Relaxed crystal structures

Ba5Ti2N6 (P-1), relaxed in HSE06:
{"group": "P-1", "cell": {"a": 6.545, "b": 9.426, "c": 9.806, "alpha": 106.25, "beta": 101.85, "gamma": 108.93}, "sites": [["Ba", "2i", 0.0354, 0.223, 0.0476], ["Ba", "2i", 0.1633, 0.3651, 0.4461], ["Ba", "2i", 0.1926, 0.484, 0.8592], ["Ba", "2i", 0.2071, 0.948, 0.3965], ["Ba", "2i", 0.4256, 0.0903, 0.8751], ["Ti", "2i", 0.4472, 0.6535, 0.3071], ["Ti", "2i", 0.4698, 0.743, 0.7091], ["N", "2i", 0.2315, 0.7442, 0.7925], ["N", "2i", 0.2434, 0.6641, 0.1504], ["N", "2i", 0.2544, 0.2001, 0.6686], ["N", "2i", 0.2647, 0.0667, 0.1749], ["N", "2i", 0.3845, 0.719, 0.4977], ["N", "2i", 0.4556, 0.4365, 0.2716]]}

Be5Si2N6 (C2/c), relaxed in HSE06:
{"group": "C2/c", "cell": {"a": 8.565, "b": 4.948, "c": 28.352, "beta": 89.91}, "sites": [["N", "4a", 0, 0, 0], ["N", "8f", 0.3333, 0.0002, -0.0003], ["Be", "8f", -0.0022, 0.3344, 0.0262], ["Be", "8f", 0.3337, 0.3294, 0.0264], ["Be", "8f", 0.6681, 0.3364, 0.0262], ["N", "8f", 0.0005, 0.3321, 0.0867], ["N", "8f", 0.3332, 0.336, 0.0869], ["N", "8f", 0.665, 0.333, 0.0865], ["Si", "8f", 0.0003, 0.001, 0.1064], ["Be", "8f", 0.3327, -0.0032, 0.1088], ["Si", "8f", 0.6654, 0.0012, 0.1059], ["N", "8f", -0.0015, -0.0037, 0.1679], ["N", "8f", 0.3316, -0.0023, 0.1713], ["N", "8f", 0.6665, -0.0007, 0.1672], ["Be", "8f", 0.0003, 0.3345, 0.1884], ["Si", "8f", 0.3306, 0.3307, 0.1869], ["Be", "8f", 0.6665, 0.3298, 0.1871], ["N", "4e", 0, 0.3279, 0.25], ["N", "8f", 0.3342, 0.3303, 0.2482], ["Be", "4e", 0, 0.0052, 0.25], ["Be", "8f", 0.337, -0.0126, 0.2426]]}

Be5Si2N6 (C2/c), relaxed in r2SCAN:
{"group": "C2/c", "cell": {"a": 8.582, "b": 4.959, "c": 28.441, "beta": 89.92}, "sites": [["N", "4a", 0, 0, 0], ["N", "8f", 0.3333, 0.0001, -0.0002], ["Be", "8f", -0.0022, 0.3344, 0.0263], ["Be", "8f", 0.3337, 0.3295, 0.0264], ["Be", "8f", 0.6681, 0.3364, 0.0262], ["N", "8f", 0.0008, 0.3318, 0.0867], ["N", "8f", 0.3332, 0.3366, 0.0868], ["N", "8f", 0.6648, 0.3326, 0.0866], ["Si", "8f", 0.0003, 0.0009, 0.1064], ["Be", "8f", 0.3328, -0.0031, 0.1087], ["Si", "8f", 0.6655, 0.0011, 0.1059], ["N", "8f", -0.0016, -0.0038, 0.1679], ["N", "8f", 0.3316, -0.0017, 0.1713], ["N", "8f", 0.6668, -0.0007, 0.1672], ["Be", "8f", 0.0003, 0.3349, 0.1884], ["Si", "8f", 0.3307, 0.3308, 0.187], ["Be", "8f", 0.6666, 0.3301, 0.187], ["N", "4e", 0, 0.3284, 0.25], ["N", "8f", 0.3342, 0.331, 0.2481], ["Be", "4e", 0, 0.0058, 0.25], ["Be", "8f", 0.3371, -0.0121, 0.2427]]}

Be5Ge2N6 (C222), relaxed in HSE06:
{"group": "C222", "cell": {"a": 4.132, "b": 12.332, "c": 4.13}, "sites": [["Be", "2a", 0, 0, 0], ["Be", "2b", 0, 0.5, 0], ["Be", "2d", 0, 0, 0.5], ["Be", "4g", 0, 0.173, 0], ["Ge", "4h", 0, 0.3407, 0.5], ["N", "8l", 0.2344, 0.0778, 0.2338], ["N", "4k", 0.25, 0.25, 0.7603]]}

Be5Si2N6 (P21212), relaxed in HSE06:
{"group": "P2_12_12", "cell": {"a": 8.028, "b": 12.024, "c": 4.078}, "sites": [["Be", "4c", 0.1243, 0.0836, 0.9912], ["Be", "4c", 0.1179, 0.0818, 0.491], ["Be", "4c", 0.8647, 0.0916, 0.0022], ["Be", "4c", 0.3859, 0.084, -0.0016], ["Be", "4c", 0.1246, 0.2578, -0.003], ["Si", "4c", 0.6311, 0.0788, 0.5078], ["Si", "4c", 0.375, 0.247, 0.4821], ["N", "2a", 0, 0, 0.217], ["N", "2b", 0, 0.5, 0.7431], ["N", "4c", 0.2464, 0.0025, 0.7599], ["N", "4c", 0.0013, 0.167, 0.7594], ["N", "4c", 0.2462, 0.1643, 0.2333], ["N", "4c", 0.5017, 0.1645, 0.7399], ["N", "4c", 0.7509, 0.1673, 0.2674]]}

Mg5Si2N6 (C222), relaxed in HSE06:
{"group": "C222", "cell": {"a": 4.903, "b": 11.026, "c": 5.022}, "sites": [["Mg", "2a", 0, 0, 0], ["Mg", "2b", 0, 0.5, 0], ["Mg", "2d", 0, 0, 0.5], ["Mg", "4g", 0, 0.2426, 0], ["Si", "4h", 0, 0.3311, 0.5], ["N", "8l", 0.2775, 0.1025, 0.2457], ["N", "4k", 0.25, 0.25, 0.6809]]}

Mg5Hf2N6 (C222), relaxed in HSE06:
{"group": "C222", "cell": {"a": 4.934, "b": 14.027, "c": 4.967}, "sites": [["Mg", "2a", 0, 0, 0], ["Mg", "2b", 0, 0.5, 0], ["Mg", "2d", 0, 0, 0.5], ["Mg", "4g", 0, 0.1829, 0], ["Hf", "4h", 0, 0.3407, 0.5], ["N", "8l", 0.2431, 0.0832, 0.2388], ["N", "4k", 0.25, 0.25, 0.7182]]}

Be5Ge2N6 (P21212), relaxed in HSE06:
{"group": "P2_12_12", "cell": {"a": 8.25, "b": 12.36, "c": 4.151}, "sites": [["Be", "4c", 0.1214, 0.0823, 0.9985], ["Be", "4c", 0.1158, 0.0815, 0.4974], ["Be", "4c", 0.8674, 0.0898, -0.0003], ["Be", "4c", 0.3812, 0.0838, -0.0016], ["Be", "4c", 0.1241, 0.2549, -0.0018], ["Ge", "4c", 0.6337, 0.0776, 0.5047], ["Ge", "4c", 0.375, 0.2461, 0.4867], ["N", "2a", 0, 0, 0.221], ["N", "2b", 0, 0.5, 0.7653], ["N", "4c", 0.2397, 0.0059, 0.7666], ["N", "4c", 0.004, 0.1639, 0.7657], ["N", "4c", 0.2403, 0.1607, 0.2316], ["N", "4c", 0.5028, 0.1636, 0.761], ["N", "4c", 0.751, 0.168, 0.2421]]}

Be5Si2N6 (C2), relaxed in HSE06:
{"group": "C2", "cell": {"a": 8.079, "b": 8.067, "c": 12.213, "beta": 90.01}, "sites": [["N", "2a", 0, -0.0131, 0], ["N", "2a", 0, 0.5, 0], ["N", "4c", 0.2567, 0.2437, 0], ["Be", "4c", 0.8659, 0.8777, 0.0903], ["Be", "4c", 0.1335, 0.6098, 0.0901], ["Be", "4c", 0.115, 0.1287, 0.0772], ["Be", "4c", 0.3855, 0.8579, 0.0775], ["Be", "4c", 0.1251, 0.8687, 0.0803], ["Be", "4c", 0.3748, 0.1184, 0.0803], ["N", "4c", 0.0001, 0.7435, 0.1599], ["N", "4c", 0.2499, -0.0064, 0.1551], ["N", "4c", 0.749, -0.0057, 0.1731], ["N", "4c", 0.0011, 0.2426, 0.1686], ["Be", "4c", 0.1259, 0.8694, 0.253], ["Be", "4c", 0.3742, 0.1178, 0.2527], ["Si", "4c", 0.8763, 0.1197, 0.2512], ["Si", "4c", 0.1238, 0.3673, 0.2515], ["N", "4c", -0.0013, -0.006, 0.3343], ["N", "4c", -0.0014, 0.4922, 0.3341], ["N", "4c", 0.2504, 0.2439, 0.3342], ["N", "4c", 0.2525, 0.744, 0.3342], ["Si", "4c", 0.8762, 0.8673, 0.4166], ["Si", "4c", 0.3738, 0.8699, 0.4175], ["Be", "4c", 0.1252, 0.1182, 0.4176], ["Be", "4c", 0.1249, 0.6188, 0.4165], ["N", "2b", 0, 0.7441, 0.5], ["N", "2b", 0, 0.2465, 0.5], ["N", "4c", 0.2485, 0.9918, 0.4999]]}

Be5Si2N6 (C2), relaxed in HSE06:
{"group": "C2", "cell": {"a": 8.1, "b": 8.081, "c": 18.346, "beta": 96.34}, "sites": [["Be", "2a", 0, 0, 0], ["Be", "2a", 0, 0.5, 0], ["Be", "2a", 0, 0.2486, 0], ["Be", "2a", 0, 0.7514, 0], ["Be", "4c", 0.2477, 0.25, 0.9906], ["N", "4c", 0.1293, 0.8727, 0.0569], ["N", "4c", 0.8991, 0.1273, 0.0569], ["N", "4c", 0.3907, 0.1344, 0.0533], ["N", "4c", 0.1359, 0.3656, 0.0533], ["Be", "4c", 0.0279, 0, 0.1117], ["Be", "4c", 0.2767, 0.25, 0.1069], ["Be", "4c", 0.2889, 0.9896, 0.1056], ["Be", "4c", 0.7639, 0.0104, 0.1056], ["Be", "4c", 0.0226, 0.2585, 0.1152], ["Be", "4c", 0.0351, 0.7415, 0.1153], ["N", "4c", 0.168, 0.1243, 0.1604], ["N", "4c", 0.9122, 0.8757, 0.1604], ["N", "4c", 0.4175, 0.8757, 0.1688], ["N", "4c", 0.1669, 0.6243, 0.1688], ["Be", "4c", 0.0564, 0, 0.2254], ["Be", "4c", 0.3059, 0.25, 0.2235], ["Si", "4c", 0.3056, 0.75, 0.2224], ["Si", "4c", 0.5558, 0, 0.2231], ["N", "4c", 0.1968, 0.8745, 0.2784], ["N", "4c", 0.9424, 0.1255, 0.2784], ["N", "4c", 0.4441, 0.1242, 0.2784], ["N", "4c", 0.1951, 0.3758, 0.2784], ["Si", "4c", 0.3327, 0.0012, 0.3338], ["Si", "4c", 0.8342, -0.0012, 0.3338], ["Be", "4c", 0.0835, 0.2499, 0.3337], ["Be", "4c", 0.0833, 0.7501, 0.3337], ["N", "4c", 0.221, 0.1241, 0.3889], ["N", "4c", 0.9735, 0.8759, 0.3888], ["N", "4c", 0.4722, 0.877, 0.3894], ["N", "4c", 0.2225, 0.623, 0.3894], ["Si", "4c", 0.1112, -0.0001, 0.4447], ["Si", "4c", 0.6112, 0.0001, 0.4447], ["Be", "4c", 0.3612, 0.2501, 0.4445], ["Be", "4c", 0.361, 0.7499, 0.4444], ["N", "4c", 0.2498, 0.8758, 0.5], ["N", "2b", 0, 0.1239, 0.5], ["N", "2b", 0, 0.6245, 0.5]]}
